Relaxed surfaces of TlSn8Li6Br24 (C2)

Miller indices refer to the conventional cell with roughly a = 13.9 Å, b = 25.7 Å, c = 14.7 Å, beta = 110.6°. A slab's termination, or an adsorbate's site, needn't be the most stable one. Unless it was free, the lattice is the bulk crystal's, which may come from another functional.

A (100) slab (96 Br, 24 Li, 32 Sn and 4 Tl atoms), relaxed in r2SCAN with the first 60 atoms held:
156
Lattice="15.1724 0 0 0 26.042 0 0 0 25.3403" pbc="T T F"
Br 10.068 13.027 10.89
Br 9.756 17.293 10.922
Br 2.242 0.023 11.046
Br 10.38 0.018 11.04
Br 13.812 6.681 10.981
Br 2.623 8.54 11.031
Br 6.47 10.86 10.958
Br 6.564 15.091 10.955
Br 13.653 19.333 11.05
Br 13.942 2.263 11.083
Br 2.213 4.334 11.121
Br 9.916 8.885 11.111
Br 13.617 11.049 11.086
Br 13.536 14.978 11.122
Br 2.907 17.363 11.068
Br 6.546 19.572 11.104
Br 10.11 21.439 11.116
Br 2.53 21.96 11.139
Br 6.141 23.905 11.095
Br 14.032 23.907 11.101
Br 6.46 1.907 11.193
Br 6.467 6.599 11.242
Br 10.227 4.388 11.26
Br 2.758 12.974 11.288
Li 4.864 0.023 11.434
Li 12.266 17.233 11.506
Li 12.883 0.075 11.644
Li 5.184 8.701 11.623
Li 12.453 8.717 11.581
Li 5.482 17.34 11.664
Li 2.025 4.319 13.676
Li 9.796 13.096 13.697
Li 2.323 21.722 13.717
Li 10.413 4.212 13.835
Li 10.226 21.738 13.759
Li 2.643 13.044 13.906
Br 1.047 14.928 14.147
Br 12.453 17.409 14.08
Br 1.04 19.62 14.099
Br 4.749 25.995 14.052
Br 9.143 1.957 14.219
Br 0.961 6.551 14.236
Br 12.569 8.418 14.224
Br 4.977 8.939 14.201
Br 1.366 10.884 14.246
Br 8.648 10.886 14.24
Br 5.294 17.355 14.219
Br 12.763 21.906 14.229
Br 4.6 4.342 14.272
Br 9.026 6.312 14.29
Br 5.265 13.044 14.294
Br 12.3 13.039 14.301
Br 8.737 15.284 14.258
Br 4.883 21.561 14.309
Br 9.062 24.07 14.254
Br 0.943 2.07 14.385
Br 12.923 4.272 14.418
Br 8.868 19.702 14.359
Br 1.037 23.881 14.382
Br 12.611 0.006 14.45
Br 3.513 6.554 7.549
Br 15.044 4.456 7.649
Br 7.296 13.024 7.56
Br 3.629 1.845 7.693
Br 11.279 2.292 7.745
Br 0.146 8.917 7.742
Br 11.709 14.975 7.695
Br 11.64 19.265 7.704
Br 3.448 19.531 7.735
Br 3.993 23.917 7.72
Br 11.157 23.903 7.729
Li 5.249 0.022 7.786
Br 7.795 0.023 7.779
Br 14.805 0.017 7.831
Br 7.854 4.369 7.834
Br 11.491 6.728 7.782
Br 7.344 8.542 7.838
Br 11.65 11.053 7.772
Br 15.131 21.366 7.816
Br 7.542 21.942 7.802
Li 4.803 8.594 7.935
Br 3.593 10.832 7.858
Br 3.44 15.083 7.904
Br 6.961 17.359 7.904
Li 12.837 8.786 8.029
Li 12.954 17.164 7.972
Br 0.261 17.254 7.969
Br 15.15 13.065 8.103
Li 12.272 0.071 8.196
Li 4.403 17.365 8.514
Sn 8.574 15.33 9.079
Sn 1.106 2.132 9.295
Sn 12.652 4.578 9.33
Sn 1.297 6.522 9.275
Sn 8.767 10.701 9.307
Sn 5.07 12.949 9.342
Sn 12.661 21.272 9.336
Tl 5.017 4.164 9.415
Tl 12.613 13.037 9.427
Sn 8.652 19.506 9.384
Sn 5.092 22.012 9.369
Sn 1.04 24.048 9.423
Sn 8.983 24.014 9.433
Sn 8.923 2.184 9.518
Sn 8.678 6.508 9.529
Sn 1.358 19.538 9.528
Sn 1.293 10.715 9.631
Sn 1.336 15.218 9.788
Sn 6.171 2.197 15.553
Sn 6.213 23.736 15.71
Sn 6.149 6.517 15.812
Sn 13.756 15.205 15.822
Sn 14.002 19.529 15.812
Tl 10.066 0.016 15.913
Sn 6.467 11.027 15.918
Sn 13.696 10.993 15.907
Tl 2.49 17.185 15.925
Sn 14.027 6.485 15.957
Sn 10.018 8.251 16.004
Sn 2.415 8.991 15.971
Sn 6.401 15.153 16.045
Sn 10.028 17.599 16.011
Sn 13.913 23.722 16.034
Sn 2.437 25.97 15.998
Sn 6.209 19.543 16.065
Sn 14.105 2.309 16.261
Li 3.104 4.344 16.826
Li 10.408 13.092 17.144
Br 7.53 0.044 17.237
Li 9.842 21.807 17.311
Br 4.067 2.062 17.436
Li 9.725 4.143 17.368
Br 7.246 4.233 17.372
Br 0.546 4.338 17.437
Li 2.703 21.615 17.405
Br 7.549 8.345 17.524
Br 15.137 8.921 17.539
Br 7.874 13.038 17.51
Br 14.826 17.39 17.507
Br 0.163 21.563 17.503
Br 3.914 23.853 17.482
Br 10.97 1.954 17.646
Br 11.039 6.244 17.637
Br 4.058 6.51 17.605
Br 3.514 10.896 17.62
Br 11.523 10.882 17.611
Li 2.258 13.043 17.554
Br 14.884 13.044 17.562
Br 3.878 14.866 17.647
Br 11.4 15.313 17.595
Br 11.188 19.749 17.559
Br 7.361 21.938 17.598
Br 11.03 24.074 17.568
Br 7.635 17.477 17.691
Br 0.211 0.003 17.78
Br 3.993 19.575 17.791

A (20-1) slab (96 Br, 24 Li, 32 Sn and 4 Tl atoms), relaxed in r2SCAN with the first 78 atoms held:
156
Lattice="19.2531 0 0 1.6406 19.183 0 0 0 29.3986" pbc="T T F"
Sn 15.996 0.123 11.448
Li 5.903 5.451 11.534
Li 19.014 11.593 11.512
Sn 1.649 16.058 11.538
Sn 10.469 6.909 11.58
Li 12.962 17.765 11.611
Sn 13.276 3.248 11.673
Sn 7.656 9.898 11.701
Li 12.322 11.415 11.773
Sn 4.471 13.052 11.835
Li 17.879 4.457 11.932
Li 6.175 17.502 11.914
Br 6.641 3.197 12.419
Br 19.723 9.39 12.437
Br 10.517 9.68 12.379
Br 20.717 19.029 12.388
Br 3.664 5.953 12.477
Br 15.998 2.811 12.559
Br 13.491 6.138 12.57
Br 7.535 12.875 12.645
Br 10.944 18.942 12.596
Br 16.935 12.615 12.691
Br 14.013 15.676 12.736
Br 4.24 15.955 12.654
Sn 9.208 2.984 13.391
Tl 3.664 9.023 13.391
Sn 16.983 15.486 13.391
Br 17.047 18.461 14.046
Br 18.748 5.494 14.137
Br 15.961 9.039 14.128
Br 19.847 15.289 14.091
Br 12.413 2.614 14.187
Br 10.443 15.387 14.223
Br 7.342 18.169 14.212
Br 6.722 8.761 14.305
Br 3.57 12.236 14.345
Br 2.425 2.25 14.403
Br 9.215 5.56 14.363
Br 13.134 12.067 14.394
Li 14.254 7.244 14.869
Sn 18.833 8.562 14.947
Li 8.642 13.653 14.85
Li 0.543 0.6 15.009
Sn 2.451 5.119 15.082
Sn 10.239 18.137 15.11
Li 13.414 0.503 15.171
Sn 5.19 2.062 15.202
Li 7.031 6.487 15.248
Sn 16.079 11.629 15.244
Li 1.436 13.13 15.27
Sn 13.121 15.16 15.334
Br 12.08 8.414 15.84
Br 9.465 11.346 15.772
Br 13.152 17.969 15.817
Br 18.92 11.288 15.913
Br 6.466 14.506 15.889
Br 17.81 1.748 15.992
Br 14.942 5.112 16.023
Br 3.108 17.631 16.017
Br 8.178 1.968 16.052
Br 5.182 4.789 16.101
Br 16.096 14.714 16.08
Br 2.273 7.971 16.18
Sn 17.672 4.755 16.855
Tl 11.947 10.992 16.855
Sn 6.359 17.078 16.855
Br 14.14 1.19 17.53
Br 7.884 7.174 17.63
Br 18.703 17.203 17.61
Br 4.444 1.181 17.694
Br 1.404 4.362 17.719
Br 17.549 7.506 17.688
Br 2.006 13.977 17.658
Br 11.057 4.069 17.797
Br 8.912 16.752 17.822
Br 4.892 10.386 17.894
Br 14.503 10.639 17.87
Br 11.805 13.495 17.939
Br 6.617 17.841 6.964
Br 18.564 4.958 7.198
Br 9.183 14.528 7.188
Br 15.259 8.129 7.276
Br 12.374 11.247 7.314
Br 1.867 1.824 7.454
Sn 9.138 17.556 8.07
Sn 15.025 11.144 8.221
Li 16.99 3.442 8.34
Sn 18.324 8.007 8.332
Sn 12.31 14.325 8.291
Sn 4.937 1.666 8.377
Sn 1.809 4.784 8.441
Li 5.473 16.35 8.61
Br 17.527 1.017 8.705
Br 14.681 4.304 8.7
Br 5.449 13.865 8.665
Li 10.829 9.968 8.799
Br 8.432 10.684 8.773
Br 3.001 17.183 8.886
Br 11.322 7.502 8.971
Br 4.94 4.253 9.245
Br 7.429 0.912 9.337
Br 18.033 10.597 9.297
Br 14.824 13.779 9.327
Br 12.065 16.877 9.391
Br 1.533 7.413 9.458
Sn 8.09 13.44 9.488
Sn 14.386 6.937 9.621
Tl 0.869 0.624 9.747
Br 7.847 16.539 10.296
Br 11.194 13.287 10.539
Br 17.179 6.797 10.56
Br 14.19 10.136 10.586
Br 3.718 0.632 10.702
Br 0.72 3.569 10.688
Br 7.737 7.126 10.679
Br 4.914 10.402 10.73
Br 17.837 16.373 10.722
Br 1.704 13.217 10.838
Br 13.185 0.312 10.921
Br 10.373 3.958 10.858
Li 2.059 2.001 18.071
Li 15.199 8.179 18.233
Li 9.445 14.358 18.235
Li 2.942 8.793 18.419
Sn 7.873 10.251 18.406
Li 17.144 15.217 18.445
Sn 10.936 6.821 18.546
Li 7.966 2.339 18.599
Sn 5.035 13.377 18.634
Sn 16.906 0.893 18.661
Sn 2.054 16.925 18.658
Sn 13.854 3.951 18.761
Br 17.694 12.872 19.142
Br 10.755 9.986 19.208
Br 7.818 12.968 19.439
Br 5.275 16.11 19.431
Br 0.442 0.609 19.463
Br 16.844 3.657 19.5
Br 1.149 10.158 19.47
Br 6.302 3.922 19.584
Br 13.602 6.835 19.626
Br 15.577 16.177 20.033
Br 9.507 1.274 20.091
Sn 20.176 12.787 20.101
Sn 6.851 6.455 20.242
Br 4.191 7.436 20.154
Tl 14.214 19.087 20.194
Li 10.609 3.431 20.377
Li 4.855 9.996 20.473
Br 9.982 5.894 20.945
Br 7.329 9.613 20.992
Br 19.858 15.961 21.028
Li 17.644 17.025 20.986
Br 4.275 12.456 21.079
Br 15.867 0.3 21.172
Br 12.958 3.078 21.199

A (20-1) slab (96 Br, 24 Li, 32 Sn and 4 Tl atoms), relaxed in r2SCAN with the first 78 atoms held:
156
Lattice="19.2531 0 0 1.6406 19.183 0 0 0 29.3986" pbc="T T F"
Sn 15.996 0.123 11.448
Li 5.903 5.451 11.534
Li 19.014 11.593 11.512
Sn 1.649 16.058 11.538
Sn 10.469 6.909 11.58
Li 12.962 17.765 11.611
Sn 13.276 3.248 11.673
Sn 7.656 9.898 11.701
Li 12.322 11.415 11.773
Sn 4.471 13.052 11.835
Li 17.879 4.457 11.932
Li 6.175 17.502 11.914
Br 6.641 3.197 12.419
Br 19.723 9.39 12.437
Br 10.517 9.68 12.379
Br 20.717 19.029 12.388
Br 3.664 5.953 12.477
Br 15.998 2.811 12.559
Br 13.491 6.138 12.57
Br 7.535 12.875 12.645
Br 10.944 18.942 12.596
Br 16.935 12.615 12.691
Br 14.013 15.676 12.736
Br 4.24 15.955 12.654
Sn 9.208 2.984 13.391
Tl 3.664 9.023 13.391
Sn 16.983 15.486 13.391
Br 17.047 18.461 14.046
Br 18.748 5.494 14.137
Br 15.961 9.039 14.128
Br 19.847 15.289 14.091
Br 12.413 2.614 14.187
Br 10.443 15.387 14.223
Br 7.342 18.169 14.212
Br 6.722 8.761 14.305
Br 3.57 12.236 14.345
Br 2.425 2.25 14.403
Br 9.215 5.56 14.363
Br 13.134 12.067 14.394
Li 14.254 7.244 14.869
Sn 18.833 8.562 14.947
Li 8.642 13.653 14.85
Li 0.543 0.6 15.009
Sn 2.451 5.119 15.082
Sn 10.239 18.137 15.11
Li 13.414 0.503 15.171
Sn 5.19 2.062 15.202
Li 7.031 6.487 15.248
Sn 16.079 11.629 15.244
Li 1.436 13.13 15.27
Sn 13.121 15.16 15.334
Br 12.08 8.414 15.84
Br 9.465 11.346 15.772
Br 13.152 17.969 15.817
Br 18.92 11.288 15.913
Br 6.466 14.506 15.889
Br 17.81 1.748 15.992
Br 14.942 5.112 16.023
Br 3.108 17.631 16.017
Br 8.178 1.968 16.052
Br 5.182 4.789 16.101
Br 16.096 14.714 16.08
Br 2.273 7.971 16.18
Sn 17.672 4.755 16.855
Tl 11.947 10.992 16.855
Sn 6.359 17.078 16.855
Br 14.14 1.19 17.53
Br 7.884 7.174 17.63
Br 18.703 17.203 17.61
Br 4.444 1.181 17.694
Br 1.404 4.362 17.719
Br 17.549 7.506 17.688
Br 2.006 13.977 17.658
Br 11.057 4.069 17.797
Br 8.912 16.752 17.822
Br 4.892 10.386 17.894
Br 14.503 10.639 17.87
Br 11.805 13.495 17.939
Br 6.618 17.835 6.989
Br 18.569 4.997 7.184
Br 9.206 14.483 7.184
Br 15.219 8.142 7.267
Br 12.372 11.265 7.337
Br 1.905 1.925 7.384
Sn 9.149 17.566 8.09
Sn 15.042 11.145 8.229
Li 16.971 3.484 8.306
Sn 18.355 8.023 8.326
Sn 12.323 14.328 8.301
Sn 4.929 1.655 8.367
Sn 1.819 4.784 8.422
Li 5.409 16.335 8.571
Br 17.417 1.067 8.68
Br 14.655 4.332 8.709
Br 5.473 13.852 8.686
Li 10.828 9.953 8.782
Br 8.438 10.673 8.808
Br 2.971 17.091 8.86
Br 11.319 7.49 8.977
Br 7.468 0.912 9.305
Br 4.932 4.248 9.26
Br 18.022 10.623 9.307
Br 14.843 13.781 9.331
Br 1.544 7.493 9.422
Br 12.094 16.892 9.388
Sn 8.12 13.463 9.491
Sn 14.402 6.962 9.618
Tl 0.833 0.615 9.664
Br 7.902 16.528 10.329
Br 17.187 6.808 10.552
Br 14.201 10.151 10.601
Br 11.216 13.315 10.568
Br 3.773 0.591 10.667
Br 0.704 3.631 10.659
Br 7.737 7.127 10.685
Br 4.914 10.391 10.741
Br 17.815 16.352 10.738
Br 1.713 13.201 10.849
Br 13.174 0.323 10.937
Br 10.361 3.95 10.87
Li 2.057 2.003 18.031
Li 15.194 8.179 18.219
Li 9.441 14.352 18.214
Li 2.936 8.794 18.414
Sn 7.872 10.248 18.397
Li 17.093 15.188 18.422
Sn 10.921 6.847 18.539
Sn 16.901 0.866 18.587
Li 7.876 2.3 18.593
Sn 5.042 13.368 18.63
Sn 2.084 16.893 18.638
Sn 13.815 3.967 18.75
Br 10.754 9.976 19.213
Br 17.691 12.869 19.158
Br 0.375 0.622 19.407
Br 7.817 12.971 19.436
Br 5.246 16.109 19.437
Br 16.856 3.557 19.471
Br 1.147 10.159 19.471
Br 6.267 3.922 19.61
Br 13.596 6.836 19.624
Br 15.567 16.178 20.03
Br 9.463 1.274 20.076
Sn 20.176 12.785 20.109
Tl 14.134 19.071 20.133
Sn 6.838 6.457 20.243
Br 4.181 7.442 20.158
Li 10.565 3.436 20.358
Li 4.855 9.995 20.472
Br 9.974 5.901 20.939
Li 17.668 16.991 20.929
Br 7.328 9.611 20.987
Br 19.885 15.951 21.03
Br 15.905 0.278 21.07
Br 4.275 12.452 21.077
Br 12.921 3.041 21.171

A (110) slab (48 Br, 12 Li, 16 Sn and 2 Tl atoms), relaxed in r2SCAN with the first 40 atoms held:
78
Lattice="15.1724 0 0 -2.5552 14.5425 0 0 0 27.1642" pbc="T T F"
Br 13.578 2.114 11.07
Br 5.269 9.383 11.117
Br 12.304 9.391 11.121
Br 6.471 1.924 11.225
Sn -0.079 5.044 11.48
Li -0.246 9.564 11.468
Li 7.773 9.703 11.632
Li 12.087 14.409 11.562
Sn 7.507 4.406 11.797
Li 5.302 14.384 11.752
Br 2.045 0.152 12.086
Br 1.031 7.479 12.126
Br 8.921 7.483 12.131
Br 10.368 0.154 12.248
Sn 3.53 2.719 12.548
Sn 11.484 2.79 12.69
Br 12.592 5.757 13.032
Br 4.033 12.535 13.1
Br 4.999 5.28 13.243
Br 11.005 12.711 13.198
Br -0.361 10.667 13.843
Br 8.543 3.365 14.122
Br 1.435 3.603 14.064
Br 7.501 10.892 14.176
Sn 0.979 13.442 14.168
Sn 8.924 13.735 14.758
Br 4.646 1.481 14.916
Br 3.952 9.033 14.881
Br 12.969 1.609 15.016
Br 11.099 8.921 15.08
Li 12.385 6.692 15.446
Li 7.156 1.688 15.465
Li 5.116 6.725 15.477
Sn 12.538 11.465 15.519
Tl 4.952 11.551 15.477
Li 0.372 1.855 15.559
Br 7.653 7.085 15.823
Br -1.102 14.067 15.926
Br -0.227 6.811 16.048
Br 5.87 14.04 16.126
Br 6.38 9.926 7.402
Br -0.981 9.852 7.672
Br 2.759 7.703 8.104
Br 9.713 7.728 8.225
Li 0.287 7.883 8.264
Tl 0.217 12.562 8.275
Li 7.219 7.888 8.469
Sn 11.228 10.638 8.852
Sn 4.326 10.819 8.913
Br 6.032 5.778 9.113
Br 14.046 6 9.119
Br 12.444 13.049 9.473
Br 5.508 13.133 9.561
Br 2.404 4.16 10.059
Br 9.016 11.318 10.265
Br 10.023 3.768 10.36
Sn 3.775 6.716 10.425
Sn 11.023 6.762 10.465
Br 1.376 11.271 10.701
Sn 1.201 9.526 16.427
Sn 8.862 9.797 16.61
Br 11.002 5.012 16.661
Br 3.609 5.278 16.816
Br 2.443 12.144 16.762
Br 10.213 12.25 17.267
Br 6.933 3.371 17.68
Br -0.188 3.117 17.782
Br -1.188 10.338 17.897
Br 5.968 10.602 17.873
Sn 8.914 5.891 18.005
Sn 0.52 5.59 18.43
Li 4.588 8.613 18.488
Li 12.667 8.364 18.683
Br 10.141 8.383 18.889
Br 2.199 8.748 18.883
Sn 4.781 4.32 18.981
Br 5.868 6.719 19.579
Br 13.395 6.259 19.673

A (111) slab (96 Br, 24 Li, 32 Sn and 4 Tl atoms), relaxed in r2SCAN with the first 80 atoms held:
156
Lattice="14.7653 0 0 -5.5745 22.2414 0 0 0 31.6459" pbc="T T F"
Li 6.814 16.803 11.857
Li 0.827 2.693 12.264
Br 6.832 11.422 12.433
Br 9.74 0.536 12.481
Br -0.555 11.399 12.479
Tl 10.811 3.267 12.615
Br 4.729 5.783 12.564
Sn -4.58 19.81 12.635
Br 2.124 0.569 12.657
Br 1.826 17.382 12.747
Li 6.141 3.67 12.847
Br 11.901 5.991 12.755
Sn 5.804 8.917 12.801
Br 9.057 17.268 12.838
Li 9.23 11.727 13.197
Sn 4.21 12.914 13.826
Br 5.437 15.682 13.753
Br 0.467 21.131 13.831
Br 7.695 21.052 13.82
Br 8.518 4.069 13.865
Br 0.912 4.698 13.894
Br 10.716 9.714 13.884
Br 3.074 10.108 13.929
Li -0.271 13.447 14.137
Sn -0.578 18.399 14.086
Sn 9.347 7.303 14.238
Br -1.551 15.572 14.199
Li 2.827 21.448 14.578
Br 4.889 2.858 14.96
Br 9.395 13.661 14.992
Sn 3.511 0.182 15.148
Br 12.012 2.72 15.053
Br 4.339 19.46 15.086
Br -0.301 8.252 15.196
Br 2.003 13.87 15.166
Sn 3.096 17.021 15.297
Sn -1.309 5.575 15.399
Br 7.225 8.778 15.442
Br -3.116 19.615 15.445
Li 13.651 0.693 15.551
Li 2.117 8.813 15.968
Br 3.582 6.816 16.245
Br -1.377 12.275 16.205
Br 8.62 1.048 16.367
Br 1.178 1.334 16.376
Sn 7.123 15.047 16.38
Sn 2.468 4.267 16.452
Sn 12.208 9.608 16.539
Br 5.89 12.627 16.678
Br 8.415 18.091 16.69
Br 0.861 18.239 16.654
Br 10.973 6.965 16.855
Li 7.428 10.695 17.25
Sn 10.886 13.642 17.421
Sn 6.363 2.416 17.681
Br 7.699 5.092 17.691
Li -4.059 18.674 17.664
Br 2.443 10.669 17.807
Br 7.2 21.863 17.826
Br -0.522 22.034 17.846
Br 0.207 5.339 17.906
Br 9.91 11.069 17.909
Sn 6.15 19.03 17.934
Br 4.855 16.298 17.959
Br -2.457 16.631 17.996
Li 0.979 20.122 18.408
Sn 9.928 0.802 18.926
Li 9.743 5.844 18.88
Br 8.536 14.567 18.863
Br 3.806 3.426 19.026
Sn 0.126 12.017 19.013
Br 11.277 3.847 19.144
Br -1.141 9.447 19.128
Tl 5.18 6.411 19.164
Br 6.262 9.517 19.204
Br 0.978 15.117 19.158
Br 3.365 20.499 19.223
Br -3.932 20.571 19.404
Li 0.249 7.313 19.649
Li 3.453 15.444 20.056
Br 6.842 0.998 7.244
Br 6.511 18.044 7.241
Br 10.134 15.901 8.334
Sn 4.183 18.723 8.409
Sn 4.555 2.027 8.539
Br 5.269 21.946 8.502
Br 0.595 10.779 8.608
Sn 8.775 13.692 8.948
Br 3.322 16.249 8.871
Li 8.217 17.544 8.949
Br 5.991 5.208 8.983
Br -2.022 21.887 8.986
Sn 8.423 0.782 9.557
Sn -1.594 11.811 9.857
Br 6.846 15.205 9.959
Br 8.971 19.929 10.005
Sn 3.592 6.045 10.114
Br 1.803 20.606 10.133
Br 9.814 4 10.196
Br 4.631 9.148 10.151
Br 12.049 9.313 10.178
Br -0.288 14.579 10.22
Br 2.316 3.576 10.299
Li 7.961 5.666 10.406
Li 1.909 15.506 10.84
Sn 2.077 10.3 11.041
Br 5.353 18.827 11.025
Li -0.5 21.344 11.022
Br 5.782 1.823 11.062
Sn 6.621 21.448 11.071
Br 10.152 13.158 11.241
Br 3.25 13.354 11.336
Tl -2.818 15.978 11.312
Br 13.101 2.322 11.373
Br 0.961 7.815 11.417
Br -1.816 19.097 11.485
Br 8.262 7.85 11.599
Li -1.304 8.74 12.099
Li 2.637 1.109 19.514
Br 0.243 1.883 20.207
Br 7.603 1.846 20.286
Br -2.418 13.244 20.255
Tl -1.411 15.867 20.353
Br 7.325 18.471 20.358
Sn 3.659 10.197 20.527
Br 9.951 7.915 20.645
Br -0.06 18.584 20.587
Br 2.486 7.73 20.707
Sn 8.167 21.774 20.686
Li 10.46 10.529 20.879
Li 8.531 16.246 20.863
Br 4.511 13.404 20.96
Br -1.333 6.332 21.39
Br 11.315 0.693 21.648
Sn 12.47 3.695 21.58
Li 8.005 4.002 21.624
Br 1.065 11.559 21.633
Br 3.88 0.441 21.66
Br 8.358 11.505 21.737
Br 3.54 17.331 21.706
Br -3.505 16.667 21.78
Br 6.482 5.817 21.954
Sn -2.911 20.38 22.011
Sn 7.274 8.893 22.115
Li 2.366 13.519 22.572
Br 12.11 10.193 22.726
Br 10.15 4.456 22.814
Br 0.187 15.463 22.799
Br 7.175 15.646 22.902
Sn 1.316 17.956 22.879
Sn 11.187 7.732 23.178
Br 4.822 9.974 23.192
Br -5.079 21.44 23.2
Sn 5.975 13.292 23.364
Br 8.848 8.602 24.449
Br 3.679 14.247 24.519
